Relaxed structures: P63/mmc Mg(10-10) on P-3m1 Ti2O(01-11)

4 cells of Mg(10-10) on 4 of Ti2O(01-11), with [1-21-3] along [2-1-10]; the film is strained by +1.7% and −3.9% in the plane and +0.9% along its normal. The learned potential PET-MAD placed the film on the substrate, for up to three pairs of terminations. DFT then relaxed up to 6 Å on each side of the interface, with the rest of the substrate held and the rest of the film rigid, and the same atoms of each slab alone.

The interface (Mg40O24Ti48), relaxed in r2SCAN+rVV10:
112
Lattice="-5.8963 0 0 0 -10.8976 0 0 0 38.4" pbc="T T F"
O -5.893 -10.24 6.579
O -2.945 -10.24 6.579
O -4.419 -4.791 6.579
O -1.471 -4.791 6.579
Ti -4.418 -8.825 6.668
Ti -1.47 -8.825 6.668
Ti -5.892 -3.376 6.668
Ti -2.944 -3.376 6.668
Ti -2.951 -6.309 6.913
Ti -0.003 -6.309 6.913
Ti -4.425 -0.86 6.913
Ti -1.477 -0.86 6.913
Ti -5.895 -10.054 8.812
Ti -2.947 -10.054 8.812
Ti -4.421 -4.605 8.812
Ti -1.473 -4.605 8.812
O -2.95 -6.129 8.976
O -0.001 -6.129 8.976
O -4.424 -0.68 8.976
O -1.475 -0.68 8.976
Ti -4.426 -7.637 9.106
Ti -1.478 -7.637 9.106
Ti -2.952 -2.188 9.106
Ti -0.004 -2.188 9.106
Ti -2.948 -5.771 11.067
Ti 0 -5.771 11.067
Ti -4.422 -0.322 11.067
Ti -1.474 -0.322 11.067
O -4.422 -7.309 11.2
O -1.474 -7.309 11.2
O -2.948 -1.86 11.2
O 0 -1.86 11.2
Ti -2.948 -8.853 11.345
Ti 0 -8.853 11.345
Ti -4.422 -3.404 11.345
Ti -1.474 -3.404 11.345
Ti -4.422 -6.96 13.312
Ti -1.474 -6.96 13.312
Ti -2.948 -1.512 13.312
Ti 0 -1.512 13.312
O -2.948 -8.499 13.468
O -0.001 -8.499 13.461
O -4.422 -3.048 13.469
O -1.473 -3.049 13.465
Ti -4.422 -10.034 13.597
Ti -1.475 -10.032 13.597
Ti -2.948 -4.582 13.593
Ti 0 -4.584 13.594
Ti -5.89 -8.162 15.569
Ti -2.961 -8.154 15.59
Ti -4.422 -2.704 15.588
Ti -1.472 -2.704 15.58
O -4.422 -9.702 15.745
O -1.479 -9.702 15.714
O -5.894 -4.249 15.728
O -2.946 -4.25 15.723
Ti -4.417 -5.775 15.829
Ti -1.473 -5.79 15.804
Ti -2.952 -0.332 15.84
Ti -0.002 -0.342 15.816
Ti -1.467 -9.461 17.782
O -1.466 -5.52 17.848
Ti -2.931 -4.024 17.814
Ti -0.009 -3.986 17.847
Ti -4.45 -9.437 17.901
O -4.423 -5.519 17.922
O -2.944 -0.067 17.934
O -0.006 -0.072 17.854
Ti -5.888 -6.96 18.028
Ti -2.919 -6.975 18.107
Ti -4.449 -1.504 18.099
Ti -1.468 -1.542 18.096
Mg -2.736 -10.784 20.17
Mg -4.613 -5.407 20.179
Mg -1.004 -8.227 20.286
Mg -3.256 -2.812 20.372
Mg -1.717 -5.414 20.555
Mg -0.333 -2.771 20.582
Mg -5.616 -10.845 20.704
Mg -3.954 -8.185 20.664
Mg -1.677 -9.491 22.847
Mg -0.078 -6.768 22.801
Mg -4.562 -4.017 22.873
Mg -3.172 -1.276 22.865
Mg -3.044 -6.74 23.502
Mg -1.621 -4.005 23.526
Mg -4.617 -9.476 23.592
Mg -0.198 -1.313 23.643
Mg -2.364 -10.84 25.5
Mg -0.89 -8.116 25.5
Mg -5.312 -5.391 25.5
Mg -3.838 -2.667 25.5
Mg -5.313 -10.841 26.448
Mg -3.839 -8.117 26.448
Mg -2.365 -5.392 26.448
Mg -0.891 -2.668 26.448
Mg -1.625 -9.477 28.269
Mg -0.151 -6.753 28.269
Mg -4.573 -4.029 28.269
Mg -3.099 -1.304 28.269
Mg -4.575 -9.479 29.185
Mg -3.101 -6.755 29.185
Mg -1.627 -4.03 29.185
Mg -0.153 -1.306 29.185
Mg -2.364 -10.845 31.066
Mg -0.89 -8.121 31.066
Mg -5.312 -5.396 31.066
Mg -3.838 -2.672 31.066
Mg -5.311 -10.845 31.902
Mg -3.837 -8.12 31.902
Mg -2.363 -5.396 31.902
Mg -0.889 -2.671 31.902

The strained slab of P63/mmc Mg(10-10) alone (Mg40), relaxed in r2SCAN+rVV10:
40
Lattice="-5.8963 0 0 0 -10.8976 0 0 0 25.6" pbc="T T F"
Mg -2.369 -10.848 6.873
Mg -0.895 -8.123 6.873
Mg -5.317 -5.399 6.873
Mg -3.843 -2.674 6.873
Mg -5.317 -10.847 7.708
Mg -3.843 -8.123 7.708
Mg -2.369 -5.398 7.708
Mg -0.895 -2.674 7.708
Mg -1.633 -9.483 9.588
Mg -0.159 -6.758 9.588
Mg -4.581 -4.034 9.588
Mg -3.107 -1.309 9.588
Mg -4.582 -9.481 10.505
Mg -3.108 -6.756 10.505
Mg -1.633 -4.032 10.505
Mg -0.159 -1.308 10.505
Mg -2.373 -10.844 12.325
Mg -0.899 -8.12 12.325
Mg -5.321 -5.395 12.325
Mg -3.847 -2.671 12.325
Mg -5.322 -10.845 13.273
Mg -3.848 -8.121 13.273
Mg -2.374 -5.397 13.273
Mg -0.9 -2.672 13.273
Mg -1.634 -9.482 15.094
Mg -0.16 -6.757 15.094
Mg -4.582 -4.033 15.094
Mg -3.108 -1.308 15.094
Mg -4.584 -9.483 16.01
Mg -3.11 -6.759 16.01
Mg -1.636 -4.035 16.01
Mg -0.162 -1.31 16.01
Mg -2.373 -10.85 17.891
Mg -0.899 -8.125 17.891
Mg -5.321 -5.401 17.891
Mg -3.847 -2.676 17.891
Mg -5.32 -10.849 18.727
Mg -3.846 -8.125 18.727
Mg -2.372 -5.4 18.727
Mg -0.898 -2.676 18.727
